Relaxed structures from a DFT study of an O vacancy near the interface of amorphous HfO2 on amorphous InGaZn4O7

They can include metastable forms and reference structures, such as a clean host or a free molecule. Learned potentials proposed many of the starting structures, and made any amorphous part.

A reaction's end (Ga11H2Hf40In11O156Zn44, charge +2), relaxed in r2SCAN:
264
Lattice="11 0 0 0 11 0 0 0 26.5684" pbc="T T T"
O 10.885 7.191 0.593
O 3.054 6.808 0.737
O 6.433 8.961 0.821
O 9.607 9.54 0.837
In 1.125 2.933 1.056
Zn 7.247 7.172 1.085
Zn 0.078 10.787 1.079
O 5.04 0.058 1.346
O 6.137 5.579 1.329
O 1.888 10.006 1.292
Zn 5.77 1.901 1.37
O 1.409 4.871 1.492
In 7.831 10.478 1.538
Zn 2.672 8.404 1.849
O 10.717 1.626 1.945
Zn 4.426 6.072 2.037
Zn 3.231 0.26 2.057
Zn 10.05 7.965 2.181
O 7.652 1.441 2.278
O 2.441 1.979 2.483
Zn 5.379 9.294 2.531
O 5.311 3.282 2.607
O 8.836 4.144 2.675
Zn 6.852 4.399 2.711
Ga 9.139 2.358 2.769
O 8.31 7.328 2.772
O 4.209 7.863 2.942
Zn 1.439 5.357 3.314
O 6.957 10.006 3.529
O 3.434 5.487 3.656
O 0.012 6.607 3.658
Zn 0.873 1.915 3.769
In 3.64 3.276 3.751
O 10.203 9.258 3.86
O 3.938 10.646 3.882
In 8.968 5.763 4.117
Zn 5.734 0.338 4.368
O 1.613 3.645 4.409
O 9.897 1.913 4.478
O 2.128 8.424 4.459
Zn 8.118 8.747 4.452
O 7.034 4.926 4.627
Ga 3.561 7.067 4.714
Zn 10.076 10.985 4.725
Ga 0.328 8.056 4.763
O 4.94 2.114 5.035
O 1.235 0.355 5.074
Ga 2.717 10.096 5.106
Zn 6.297 3.41 5.479
O 8.242 7.253 5.658
O 5.028 7.431 5.746
Zn 0.989 4.758 5.939
O 10 5.014 5.853
Zn 9.516 3.123 6.104
Zn 6.498 6.184 6.126
O 8.833 10.413 6.086
O 2.365 6.173 6.244
O 5.971 10.899 6.342
O 0.063 8.002 6.564
Ga 1.147 1.385 6.651
O 7.729 2.46 6.704
Zn 4.642 1.353 6.78
Zn 5.349 9.043 6.759
O 3.266 9.552 6.814
Ga 7.649 0.547 6.929
O 0.425 3.039 6.903
O 5.31 4.541 6.881
In 9.433 6.625 7.326
O 2.818 1.173 7.395
Zn 10.152 9.619 7.375
Zn 3.684 5.346 7.503
Zn 1.953 7.71 7.566
O 0.042 0.353 7.697
O 7.597 5.569 7.954
O 6.339 8.385 8.343
In 6.556 3.691 8.419
Ga 2.662 10.501 8.445
O 5.212 2.053 8.503
O 7.681 0.307 8.737
Zn 0.619 3.911 8.717
O 10.677 5.607 8.71
O 9.386 8.42 8.744
O 3.463 6.935 8.842
O 1.444 9.145 8.814
O 2.584 4.185 8.876
Zn 3.296 2.397 9.222
Ga 0.229 0.951 9.444
Zn 4.631 8.38 9.447
Zn 5.737 0.583 9.629
In 6.738 6.487 9.617
O 4.192 10.278 9.565
O 2.035 0.805 9.825
O 10.674 2.625 9.821
In 7.701 9.379 9.8
O 5.335 4.922 10.02
In 10.947 8.964 10.307
Zn 8.27 1.385 10.423
O 7.368 3.151 10.398
O 10.093 10.895 10.373
In 3.278 5.538 10.451
Ga 10.293 5.937 10.459
O 8.44 6.136 10.873
O 6.05 8.024 10.853
O 4.079 2.111 11.035
O 0.564 7.13 11.046
O 6.904 0.013 11.089
Zn 5.576 3.379 11.355
In 3.332 0.001 11.519
O 8.943 8.885 11.498
Zn 8.432 4.282 11.635
O 10.433 4.574 11.718
Zn 10.793 2.649 11.784
O 1.589 9.816 11.92
O 2.303 4.601 12.086
O 3.715 6.907 12.091
Zn 2.073 7.977 12.165
Zn 9.43 10.645 12.242
O 9.1 1.617 12.284
Zn 2.763 2.676 12.414
Zn 8.313 7.397 12.54
Ga 5.173 7.959 12.571
O 4.713 9.751 12.582
Zn 6.388 10.783 12.937
O 1.033 1.844 12.997
Zn 0.593 5.448 13.062
O 5.159 4.013 13.164
O 6.556 7.026 13.408
O 3.73 0.956 13.458
O 8.208 4.11 13.567
Zn 3.508 5.129 13.614
Zn 1.062 10.888 13.693
O 6.565 1.612 13.788
O 1.402 7.127 13.769
Ga 8.293 2.277 13.858
O 9.563 6.671 13.87
O 10.228 9.988 13.875
Zn 6.501 5.083 13.97
Zn 10.758 8.133 14.301
O 7.17 9.587 14.279
O 2.983 3.222 14.419
O 10.971 4.281 14.642
Zn 4.097 10.272 14.595
Hf 4.834 2.231 14.678
O 4.532 8.21 14.719
O 2.204 9.746 14.889
Hf 1.172 2.708 15.015
O 9.332 1.523 15.178
Hf 9.307 5.259 15.323
O 3.133 5.768 15.442
Hf 2.592 7.723 15.401
Hf 8.754 10.333 15.355
Hf 6.526 7.834 15.504
O 0.99 0.872 15.633
O 7.289 5.885 15.605
O 4.794 0.683 16.027
O 5.162 3.77 16.034
O 0.653 7.98 16.142
O 8.488 8.34 16.091
O 8.249 3.758 16.251
O 7.562 0.462 16.552
O 10.236 10.024 16.644
O 1.897 3.3 16.852
Hf 1.312 10.265 16.856
O 5.404 6.534 17.014
O 5.897 9.082 16.998
Hf 3.443 4.632 17.11
O 9.842 6.015 17.123
Hf 8.792 2.05 17.218
O 2.909 8.738 17.198
Hf 6.637 4.685 17.36
Hf 10.088 8.029 17.426
Hf 5.881 0.044 17.657
O 1.98 0.647 18.107
O 10.325 3.488 18.062
Hf 4.494 7.902 18.167
O 7.299 2.83 18.334
O 10.195 1.026 18.352
O 3.012 6.183 18.351
O 4.933 4.22 18.503
Hf 0.976 2.263 18.552
O 0.315 9.361 18.658
O 7.723 5.804 18.762
O 8.762 8.615 18.912
O 7.55 0.238 19.017
O 4.788 9.837 18.987
O 5.144 1.451 19.235
Hf 9.635 5.066 19.168
O 2.369 3.728 19.29
O 0.34 6.776 19.352
Hf 9.41 10.553 19.562
O 5.617 7.33 19.825
Hf 4.254 3.191 20.1
Hf 1.898 5.604 20.104
Hf 7.677 7.54 20.206
Hf 7.267 1.94 20.3
O 8.71 3.569 20.386
Hf 1.09 8.697 20.354
O 0.728 1.929 20.59
O 2.456 10.229 20.592
Hf 4.417 10.927 20.577
O 10.989 4.59 20.736
O 2.749 7.506 20.695
O 9.036 1.044 20.889
O 9.017 6.315 20.92
O 5.98 3.383 21.12
O 10.955 10.28 21.109
O 3.388 1.613 21.241
O 3.677 5 21.171
O 8.399 9.456 21.284
O 6.22 0.481 21.455
Hf 10.075 2.659 21.566
Hf 4.72 7.339 21.656
Hf 1.683 0.598 21.896
O 4.794 9.371 21.895
O 10.964 7.889 22.03
O 6.775 7.852 22.096
O 1.454 5.769 22.368
Hf 10.243 5.793 22.448
Hf 6.747 9.91 22.589
O 7.966 2.519 22.715
O 5.689 5.854 22.768
Hf 9.893 9.849 22.852
O 10.967 1.142 23.001
Hf 6.676 4.07 22.953
O 1.832 9.533 23.061
O 10.456 3.846 23.236
Hf 3.247 4.818 23.184
O 2.174 3.212 23.436
O 8.331 5.469 23.432
O 3.532 7.139 23.383
Hf 1.494 7.576 23.388
O 8.307 10.906 23.543
O 4.808 3.536 23.668
O 8.862 8.275 23.767
O 2.534 0.729 23.87
Hf 7.137 7.102 24.121
O 5.608 0.769 24.362
O 6.261 8.995 24.439
Hf 0.551 2.469 24.526
O 10.882 6.567 24.451
Hf 7.808 1.542 24.646
O 10.877 9.608 24.669
Hf 3.927 2.062 24.787
O 7.256 3.622 25.005
Zn 9.214 4.18 24.975
O 2.732 5.473 25.071
Hf 2.035 10.104 25.052
O 9.591 2.114 25.196
O 1.794 7.957 25.345
O 5.629 6.29 25.361
Hf 3.885 7.211 25.484
Hf 9.87 8.111 25.625
O 3.861 9.221 25.616
H 3.679 0.434 25.947
O 2.21 2.544 25.922
O 0.068 4.15 25.872
O 8.192 7.054 25.929
Hf 5.535 10.38 25.896
O 0.835 0.594 25.962
H 1.634 1.163 26.198
Zn 5.902 4.469 26.24
O 7.338 0.386 26.262
Hf 1.141 5.883 26.326
O 4.998 2.757 26.356

A reaction's end (Ga11H2Hf40In11O156Zn44, charge +2), relaxed in r2SCAN:
264
Lattice="11 0 0 0 11 0 0 0 26.5684" pbc="T T T"
H 3.662 0.76 0.1
O 3.025 6.756 0.591
O 10.911 7.112 0.591
In 1.353 2.687 0.877
O 6.5 8.932 0.891
O 9.64 9.502 0.947
Zn 10.977 10.908 0.959
Zn 7.304 7.128 1.126
O 1.831 10.041 1.149
O 5.008 0.078 1.261
Zn 5.829 1.881 1.415
O 1.464 4.675 1.392
O 6.122 5.593 1.363
Zn 2.625 8.402 1.608
In 7.902 10.468 1.63
O 10.761 1.667 1.977
Zn 4.372 6.094 1.958
Zn 3.22 0.119 2.153
Zn 10.097 7.933 2.204
O 7.691 1.437 2.311
O 2.523 1.905 2.46
Zn 5.394 9.228 2.598
O 5.365 3.236 2.669
O 8.83 4.159 2.684
Zn 6.853 4.41 2.732
Ga 9.183 2.386 2.771
O 8.34 7.319 2.797
O 4.093 7.887 2.812
Zn 1.405 5.27 3.185
O 3.408 5.485 3.587
O 0.046 6.576 3.637
O 6.943 9.99 3.555
Zn 0.884 1.911 3.716
In 3.652 3.273 3.736
O 10.209 9.229 3.917
O 3.972 10.581 3.906
In 8.968 5.76 4.135
Zn 5.745 0.349 4.393
O 1.627 3.619 4.369
O 9.905 1.904 4.493
O 2.129 8.414 4.51
Zn 8.161 8.778 4.526
O 7.038 4.913 4.647
Ga 3.52 7.043 4.674
Zn 10.114 10.981 4.742
Ga 0.343 8.01 4.778
O 1.267 0.354 5.062
O 4.92 2.097 5.057
Ga 2.725 10.074 5.139
Zn 6.289 3.392 5.48
O 5.032 7.447 5.633
O 8.233 7.24 5.681
O 10.01 5.003 5.849
Zn 0.999 4.742 5.896
Zn 9.521 3.11 6.102
Zn 6.477 6.183 6.113
O 8.834 10.386 6.078
O 2.378 6.145 6.221
O 5.978 10.882 6.349
Ga 1.155 1.381 6.64
O 0.066 7.959 6.579
O 7.731 2.442 6.706
Zn 5.344 9.011 6.739
Zn 4.643 1.326 6.801
O 3.292 9.544 6.838
Ga 7.657 0.528 6.934
O 0.444 3.039 6.888
O 5.312 4.543 6.881
In 9.429 6.602 7.338
O 2.815 1.156 7.403
Zn 10.168 9.596 7.38
Zn 3.67 5.313 7.501
Zn 1.943 7.679 7.575
O 0.028 0.355 7.676
O 7.604 5.542 7.962
O 6.327 8.353 8.323
In 6.561 3.674 8.417
O 5.212 2.041 8.514
Ga 2.664 10.486 8.459
O 7.679 0.285 8.74
Zn 0.623 3.898 8.707
O 10.687 5.595 8.711
O 9.382 8.409 8.747
O 3.453 6.922 8.832
O 1.423 9.144 8.797
O 2.589 4.17 8.877
Zn 3.292 2.38 9.23
Ga 0.226 0.938 9.432
Zn 4.631 8.365 9.438
Zn 5.738 0.573 9.645
In 6.742 6.469 9.615
O 4.191 10.263 9.578
O 2.03 0.791 9.828
O 10.679 2.614 9.815
In 7.696 9.363 9.802
O 5.338 4.908 10.023
In 10.945 8.958 10.316
Zn 8.279 1.36 10.434
O 7.369 3.126 10.396
O 10.092 10.893 10.377
In 3.283 5.528 10.451
Ga 10.302 5.922 10.459
O 6.06 8.018 10.841
O 8.447 6.122 10.868
O 4.078 2.094 11.041
O 0.571 7.12 11.038
O 6.907 -0.001 11.098
Zn 5.579 3.361 11.356
O 8.951 8.882 11.499
In 3.335 10.987 11.53
Zn 8.44 4.26 11.62
O 10.44 4.555 11.712
Zn 10.796 2.627 11.781
O 1.589 9.801 11.914
O 2.309 4.59 12.082
O 3.726 6.907 12.079
Zn 2.075 7.962 12.163
O 9.105 1.599 12.297
Zn 9.438 10.63 12.265
Zn 2.761 2.662 12.417
Zn 8.325 7.388 12.531
Ga 5.183 7.957 12.567
O 4.729 9.747 12.584
O 1.036 1.817 12.995
Zn 6.407 10.775 12.955
Zn 0.595 5.433 13.062
O 5.158 4.002 13.163
O 6.571 7.036 13.401
O 3.736 0.943 13.469
O 8.2 4.092 13.548
Zn 3.503 5.109 13.615
Zn 1.064 10.865 13.699
O 6.568 1.606 13.8
O 9.58 6.652 13.842
O 1.414 7.109 13.765
Ga 8.299 2.259 13.874
Zn 6.497 5.091 13.938
O 10.235 9.965 13.901
Zn 10.764 8.106 14.323
O 7.192 9.596 14.31
O 2.976 3.206 14.417
O 10.969 4.251 14.626
Zn 4.105 10.263 14.602
Hf 4.834 2.225 14.682
O 4.553 8.211 14.722
O 2.209 9.728 14.877
Hf 1.165 2.68 15.014
O 9.349 1.513 15.194
Hf 9.29 5.229 15.277
O 3.143 5.752 15.438
Hf 2.613 7.71 15.391
Hf 8.787 10.296 15.41
Hf 6.55 7.838 15.518
O 1.001 0.846 15.648
O 7.274 5.873 15.58
O 4.806 0.684 16.037
O 5.142 3.762 16.047
O 0.677 7.942 16.145
O 8.513 8.311 16.105
O 8.221 3.735 16.221
O 7.594 0.442 16.597
O 10.273 9.974 16.706
O 1.895 3.272 16.847
Hf 1.336 10.237 16.866
O 5.423 6.562 17.013
O 5.922 9.093 17.032
Hf 3.429 4.618 17.106
O 9.798 5.973 17.059
Hf 8.798 2.061 17.224
O 2.939 8.749 17.168
Hf 6.635 4.702 17.341
Hf 10.157 7.95 17.477
Hf 5.883 0.056 17.676
O 1.982 0.62 18.14
O 10.321 3.465 18.055
Hf 4.506 7.932 18.166
O 7.317 2.862 18.348
O 2.998 6.209 18.323
O 10.197 1.011 18.361
O 4.935 4.272 18.497
Hf 0.976 2.243 18.558
O 7.723 5.836 18.743
O 0.444 9.265 18.685
O 8.796 8.631 18.908
O 4.734 9.887 18.992
O 7.51 0.256 19.073
Hf 9.64 5.066 19.134
O 0.212 6.617 19.157
O 5.149 1.5 19.251
O 2.367 3.769 19.259
Hf 9.38 10.573 19.59
O 5.604 7.343 19.824
Hf 1.849 5.671 20.016
Hf 4.25 3.243 20.088
Hf 7.677 7.537 20.162
Hf 7.264 1.993 20.327
O 8.7 3.606 20.422
Hf 1.164 8.901 20.456
O 0.739 1.947 20.594
Hf 4.449 10.991 20.608
O 10.985 4.6 20.733
O 2.719 7.546 20.66
O 2.488 10.368 20.8
O 9.019 1.104 20.897
O 9.013 6.332 20.901
O 5.967 3.47 21.11
O 10.904 10.373 21.093
O 3.603 5.002 21.223
O 3.463 1.707 21.289
O 8.427 9.481 21.282
O 6.23 0.538 21.521
Hf 10.092 2.704 21.555
Hf 4.723 7.341 21.675
O 4.889 9.385 21.817
O 10.988 7.928 21.997
Hf 1.731 0.815 22.054
O 6.812 7.822 22.072
O 1.403 5.834 22.316
Hf 10.211 5.837 22.426
Hf 6.828 9.892 22.519
O 7.862 2.535 22.742
O 5.656 5.918 22.858
Hf 10.003 9.917 22.924
O 1.83 2.987 23.014
Hf 6.599 4.11 22.958
O 10.913 1.132 23.069
Hf 2.897 4.601 23.091
O 10.344 3.9 23.224
O 1.423 9.705 23.159
O 8.28 5.49 23.419
Hf 1.497 7.624 23.405
O 3.538 7.572 23.35
O 8.305 10.927 23.546
O 4.643 3.553 23.615
O 8.89 8.301 23.783
O 2.7 0.696 24.04
Hf 7.135 7.101 24.12
O 10.884 6.633 24.426
O 6.259 8.983 24.404
O 5.591 0.785 24.594
Hf 7.765 1.542 24.636
Hf 0.447 2.511 24.59
O 2.569 5.743 24.762
Hf 4.053 2.134 24.859
Zn 9.117 4.229 24.947
O 10.695 9.805 24.926
O 7.14 3.663 24.991
O 9.495 2.18 25.219
Hf 1.811 10.249 25.201
O 5.563 6.421 25.413
Hf 3.848 7.413 25.374
O 1.732 8.145 25.352
O 2.305 3.015 25.579
Hf 9.88 8.094 25.643
O 3.829 9.455 25.734
O 10.963 4.206 25.799
O 8.188 7.048 25.942
Hf 5.744 10.217 25.957
O 0.842 0.936 26.061
O 7.451 0.326 26.301
Zn 5.875 4.571 26.254
Hf 1.136 5.799 26.302
H 2.983 0.998 26.414
O 5.002 2.83 26.459

A reaction's end (Ga11H2Hf40In11O156Zn44, charge +2), relaxed in r2SCAN:
264
Lattice="11 0 0 0 11 0 0 0 26.5684" pbc="T T T"
O 5.031 2.895 0.057
O 3.019 6.721 0.635
O 10.917 7.093 0.63
In 1.457 2.619 0.785
O 6.512 8.897 0.907
Zn 10.921 10.933 0.855
O 9.647 9.488 0.977
O 1.83 10.009 1.062
Zn 7.339 7.126 1.155
O 5.179 0.071 1.317
O 1.494 4.6 1.355
O 6.152 5.592 1.4
Zn 5.92 1.887 1.515
In 7.899 10.445 1.649
Zn 2.633 8.395 1.651
Zn 3.31 0.185 1.872
O 10.822 1.655 1.923
Zn 4.396 6.087 1.98
Zn 10.123 7.94 2.235
O 7.775 1.438 2.269
O 2.586 1.902 2.407
Zn 5.387 9.25 2.621
Ga 9.257 2.393 2.733
O 8.886 4.165 2.676
O 5.466 3.207 2.804
Zn 6.915 4.427 2.755
O 8.368 7.313 2.822
O 4.112 7.872 2.82
Zn 1.421 5.221 3.144
O 3.421 5.46 3.587
O 0.09 6.546 3.644
O 6.964 9.99 3.578
Zn 0.939 1.867 3.656
In 3.672 3.251 3.738
O 3.966 10.585 3.788
O 10.245 9.206 3.935
In 9.009 5.756 4.147
O 1.644 3.583 4.346
Zn 5.71 0.33 4.393
O 9.946 1.892 4.458
O 2.154 8.399 4.495
Zn 8.178 8.78 4.55
O 7.096 4.891 4.677
Ga 3.53 7.016 4.682
Zn 10.139 10.974 4.723
Ga 0.379 7.984 4.787
O 1.3 0.356 5.035
O 4.891 2.064 5.089
Ga 2.761 10.08 5.065
Zn 6.281 3.365 5.446
O 5.046 7.421 5.636
O 8.255 7.234 5.693
Zn 1.02 4.715 5.87
O 10.034 4.989 5.855
Zn 9.534 3.092 6.07
Zn 6.499 6.165 6.113
O 8.86 10.38 6.068
O 2.391 6.123 6.214
O 5.995 10.862 6.343
Ga 1.176 1.372 6.616
O 0.09 7.936 6.585
O 7.745 2.424 6.685
Zn 5.348 8.996 6.73
Zn 4.653 1.285 6.825
O 3.323 9.59 6.787
Ga 7.673 0.515 6.919
O 0.456 3.023 6.874
O 5.326 4.527 6.87
In 9.444 6.586 7.342
O 2.819 1.174 7.422
Zn 10.188 9.582 7.367
Zn 3.687 5.294 7.499
Zn 1.933 7.636 7.589
O 0.06 0.335 7.66
O 7.618 5.527 7.967
O 6.338 8.339 8.316
In 6.577 3.658 8.399
Ga 2.673 10.48 8.433
O 5.228 2.03 8.521
O 7.692 0.275 8.728
Zn 0.631 3.888 8.688
O 10.707 5.592 8.715
O 9.401 8.403 8.74
O 3.459 6.909 8.825
O 1.451 9.126 8.789
O 2.595 4.164 8.876
Zn 3.296 2.37 9.223
Ga 0.237 0.93 9.415
Zn 4.636 8.357 9.422
Zn 5.747 0.555 9.638
In 6.744 6.455 9.611
O 4.198 10.255 9.561
O 2.035 0.771 9.83
O 10.687 2.605 9.8
In 7.71 9.351 9.787
O 5.337 4.902 10.019
In 10.961 8.955 10.307
Zn 8.279 1.359 10.416
O 7.373 3.126 10.392
O 10.102 10.885 10.361
In 3.284 5.519 10.451
Ga 10.308 5.917 10.46
O 6.062 8.01 10.83
O 8.452 6.12 10.867
O 4.076 2.094 11.039
O 0.576 7.117 11.039
O 6.918 10.989 11.09
Zn 5.579 3.36 11.351
O 8.954 8.873 11.49
In 3.331 10.982 11.518
Zn 8.439 4.26 11.62
O 10.441 4.55 11.713
Zn 10.798 2.622 11.764
O 1.589 9.794 11.917
O 2.305 4.592 12.087
O 3.726 6.899 12.08
Zn 2.079 7.956 12.165
Zn 9.433 10.63 12.241
O 9.103 1.601 12.282
Zn 2.761 2.663 12.409
Zn 8.325 7.385 12.53
Ga 5.186 7.952 12.546
O 4.722 9.739 12.574
Zn 6.393 10.777 12.942
O 1.032 1.816 12.989
Zn 0.589 5.436 13.065
O 5.159 4.004 13.164
O 6.564 7.036 13.399
O 3.735 0.937 13.466
O 8.202 4.1 13.552
Zn 3.502 5.109 13.625
Zn 1.06 10.866 13.692
O 6.562 1.606 13.79
O 1.407 7.114 13.769
Ga 8.291 2.266 13.854
Zn 6.5 5.092 13.943
O 9.572 6.658 13.856
O 10.227 9.974 13.881
Zn 10.76 8.118 14.317
O 7.171 9.594 14.3
O 2.976 3.205 14.405
O 10.959 4.262 14.636
Zn 4.099 10.263 14.598
Hf 4.829 2.224 14.683
O 4.538 8.215 14.733
O 2.198 9.74 14.891
Hf 1.161 2.689 14.997
O 9.328 1.516 15.18
Hf 9.29 5.245 15.304
Hf 2.599 7.715 15.399
Hf 8.768 10.316 15.379
O 3.125 5.757 15.454
Hf 6.53 7.841 15.513
O 7.269 5.883 15.59
O 0.989 0.867 15.658
O 4.799 0.679 16.036
O 5.13 3.761 16.054
O 0.665 7.951 16.149
O 8.497 8.325 16.092
O 8.218 3.752 16.231
O 7.574 0.442 16.582
O 10.261 9.989 16.656
O 1.881 3.29 16.83
Hf 1.321 10.248 16.866
O 5.399 6.538 17.025
O 5.909 9.076 17.035
Hf 3.418 4.63 17.129
O 9.816 5.998 17.096
Hf 8.776 2.058 17.214
O 2.916 8.736 17.192
Hf 6.62 4.695 17.35
Hf 10.113 7.999 17.451
Hf 5.876 0.04 17.673
O 1.972 0.625 18.141
O 10.293 3.486 18.063
Hf 4.49 7.904 18.182
O 10.173 1.01 18.327
O 7.283 2.84 18.332
O 3.003 6.2 18.377
Hf 0.95 2.255 18.51
O 4.921 4.253 18.515
O 0.356 9.323 18.685
O 7.714 5.829 18.754
O 8.76 8.63 18.894
O 4.731 9.86 18.996
O 7.506 0.234 19.058
O 5.148 1.468 19.25
O 2.341 3.756 19.243
Hf 9.636 5.093 19.152
O 0.263 6.699 19.272
Hf 9.383 10.567 19.592
O 5.585 7.348 19.857
Hf 4.215 3.207 20.09
Hf 1.851 5.629 20.09
Hf 7.665 7.545 20.178
Hf 7.23 1.973 20.303
O 8.663 3.615 20.392
Hf 1.111 8.792 20.419
O 0.644 1.933 20.533
Hf 4.416 10.959 20.594
O 10.964 4.597 20.747
O 2.719 7.499 20.734
O 2.46 10.27 20.773
O 8.997 1.101 20.877
O 9.01 6.344 20.922
O 5.927 3.419 21.132
O 10.931 10.345 21.116
O 3.374 1.65 21.195
O 3.533 4.862 21.301
O 8.427 9.46 21.256
O 6.206 0.525 21.512
Hf 10.019 2.728 21.546
Hf 4.717 7.364 21.725
Hf 1.605 0.777 21.905
O 4.861 9.412 21.892
O 0.005 7.922 22.037
O 6.806 7.835 22.091
O 1.392 5.794 22.378
Hf 10.204 5.859 22.466
Hf 6.86 9.898 22.512
O 7.878 2.55 22.74
O 1.719 2.843 22.929
O 5.667 5.906 22.85
Hf 6.535 4.081 22.979
Hf 10.067 9.901 22.997
O 10.876 1.07 23.077
O 10.309 3.9 23.223
Hf 2.815 4.439 23.164
O 1.431 9.705 23.253
Hf 1.53 7.623 23.445
O 3.563 7.585 23.408
O 8.277 5.484 23.454
H 3.668 10.944 23.525
O 8.337 10.921 23.524
O 4.604 3.496 23.674
O 8.928 8.286 23.801
O 2.986 0.554 23.855
Hf 7.157 7.111 24.135
O 6.319 9.008 24.407
O 10.902 6.638 24.461
O 5.641 0.794 24.629
Hf 7.769 1.508 24.628
Hf 0.366 2.511 24.554
O 2.565 5.714 24.783
O 7.106 3.625 24.999
Zn 9.084 4.243 24.958
O 10.708 9.805 25.005
Hf 4.132 2.111 25.095
O 9.462 2.198 25.252
O 2.308 3.016 25.404
O 5.604 6.398 25.423
Hf 3.859 7.326 25.421
O 1.753 8.138 25.403
Hf 1.939 10.236 25.35
Hf 9.899 8.09 25.685
O 10.957 4.209 25.779
O 3.902 9.35 25.755
O 0.843 0.96 25.97
O 8.202 7.035 25.959
Hf 5.776 10.203 25.995
O 7.531 0.252 26.27
H 3.285 0.689 26.282
Zn 5.956 4.597 26.289
Hf 1.125 5.784 26.315
